Relaxed structures: Pm-3n Nb3Sn(100) on Fm-3m Cu(100)

1 cell of Nb3Sn(100) on 4 of Cu(100), with [001] along [011]; the film is strained by −4.6% and −4.6% in the plane and +3.6% along its normal. The learned potential PET-MAD placed the film on the substrate, for up to three pairs of terminations. DFT then relaxed up to 6 Å on each side of the interface, with the rest of the substrate held and the rest of the film rigid, and the same atoms of each slab alone.

The interface (28 Cu, 15 Nb and 5 Sn atoms), relaxed in r2SCAN+rVV10:
48
Lattice="5.0479 0 0 0 5.0479 0 0 0 38.4" pbc="T T F"
Cu 0 2.523 6.827
Cu 2.524 2.523 6.827
Cu 0 5.047 6.827
Cu 2.524 5.047 6.827
Cu 1.261 1.261 8.545
Cu 3.785 1.261 8.545
Cu 1.261 3.784 8.545
Cu 3.785 3.784 8.545
Cu 0.001 0.001 10.323
Cu 2.525 0.001 10.323
Cu 0.001 2.525 10.323
Cu 2.525 2.525 10.323
Cu 1.262 1.262 12.077
Cu 3.786 1.262 12.077
Cu 1.262 3.786 12.077
Cu 3.786 3.786 12.077
Cu 2.524 2.529 13.836
Cu 2.524 5.043 13.836
Cu 0 2.53 13.852
Cu 0 5.042 13.852
Cu 1.276 1.262 15.61
Cu 3.771 1.262 15.61
Cu 1.284 3.787 15.631
Cu 3.763 3.787 15.631
Cu 5.047 2.552 17.34
Cu 0 5.019 17.34
Cu 2.523 0.02 17.465
Cu 2.523 2.508 17.462
Sn 5.045 1.261 19.598
Nb 1.295 3.785 19.589
Nb 3.749 3.785 19.59
Nb 2.522 1.262 20.768
Nb 5.045 0.037 22.263
Nb 5.046 2.487 22.262
Sn 2.522 3.786 22.27
Nb 2.521 1.262 23.608
Sn 5.045 1.262 24.981
Nb 1.291 3.788 24.98
Nb 3.753 3.784 24.98
Nb 2.521 1.262 26.351
Nb 5.046 0.032 27.74
Nb 5.044 2.494 27.74
Sn 2.523 3.786 27.659
Nb 2.52 1.261 29.135
Nb 1.338 3.787 30.37
Nb 3.7 3.787 30.377
Sn 5.043 1.263 30.554
Nb 2.519 1.262 31.692

The strained slab of Pm-3n Nb3Sn(100) alone (15 Nb and 5 Sn atoms), relaxed in r2SCAN+rVV10:
20
Lattice="5.0479 0 0 0 5.0479 0 0 0 25.6" pbc="T T F"
Sn 5.043 1.265 6.59
Nb 1.318 3.789 6.949
Nb 3.72 3.789 6.948
Nb 2.519 1.266 8.029
Nb 5.042 0.04 9.442
Nb 5.043 2.493 9.44
Sn 2.518 3.79 9.572
Nb 2.52 1.266 10.861
Sn 5.043 1.267 12.221
Nb 1.289 3.792 12.22
Nb 3.751 3.789 12.221
Nb 2.519 1.267 13.591
Sn 2.521 3.791 14.899
Nb 5.044 0.037 14.98
Nb 5.043 2.499 14.981
Nb 2.518 1.266 16.375
Nb 1.336 3.792 17.61
Nb 3.699 3.792 17.617
Sn 5.041 1.268 17.794
Nb 2.517 1.267 18.932

The interface (28 Cu, 15 Nb and 5 Sn atoms), relaxed in r2SCAN+rVV10:
48
Lattice="5.0479 0 0 0 5.0479 0 0 0 38.4" pbc="T T F"
Cu 0 2.523 7.005
Cu 2.524 2.523 7.005
Cu 0 5.047 7.005
Cu 2.524 5.047 7.005
Cu 1.261 1.261 8.723
Cu 3.785 1.261 8.723
Cu 1.261 3.784 8.723
Cu 3.785 3.784 8.723
Cu 0.001 0.001 10.501
Cu 2.525 0.001 10.501
Cu 0.001 2.525 10.501
Cu 2.525 2.525 10.501
Cu 1.262 1.262 12.254
Cu 3.786 1.262 12.254
Cu 1.262 3.786 12.254
Cu 3.786 3.786 12.254
Cu 2.538 2.525 13.996
Cu 5.033 2.525 13.996
Cu 2.534 5.033 14.041
Cu 5.038 5.033 14.042
Cu 1.262 1.312 15.721
Cu 3.785 1.295 15.801
Cu 1.261 3.711 15.769
Cu 3.785 3.713 15.872
Cu 0.081 0.027 17.381
Cu 2.439 0.023 17.383
Cu 0.049 2.43 17.794
Cu 2.48 2.426 17.797
Nb 3.787 4.27 19.287
Nb 1.261 0.604 19.92
Nb 1.262 3.217 20.514
Sn 3.785 1.776 20.558
Nb 3.784 4.335 21.867
Sn 1.26 4.402 23.24
Nb 2.561 1.873 23.262
Nb 5.007 1.873 23.263
Nb 3.784 4.358 24.578
Nb 1.259 0.551 25.981
Sn 3.784 1.843 25.98
Nb 1.26 3.136 25.981
Nb 3.786 4.367 27.349
Sn 1.263 4.365 28.628
Nb 2.551 1.842 28.744
Nb 5.019 1.841 28.746
Nb 3.787 4.366 30.134
Nb 1.261 0.499 31.254
Nb 1.26 3.183 31.251
Sn 3.786 1.841 31.539

The strained slab of Pm-3n Nb3Sn(100) alone (15 Nb and 5 Sn atoms), relaxed in r2SCAN+rVV10:
20
Lattice="5.0479 0 0 0 5.0479 0 0 0 25.6" pbc="T T F"
Nb 3.767 4.322 6.632
Sn 3.778 1.798 7.808
Nb 1.254 3.139 7.949
Nb 1.254 0.46 7.955
Nb 3.778 4.322 9.21
Nb 2.56 1.8 10.603
Nb 4.994 1.8 10.605
Sn 1.253 4.324 10.67
Nb 3.776 4.323 12.018
Nb 1.254 0.507 13.375
Sn 3.779 1.799 13.374
Nb 1.256 3.092 13.375
Nb 3.782 4.323 14.743
Sn 1.258 4.322 16.021
Nb 2.546 1.798 16.138
Nb 5.015 1.797 16.14
Nb 3.782 4.322 17.528
Nb 1.256 0.456 18.648
Nb 1.255 3.139 18.645
Sn 3.782 1.797 18.933
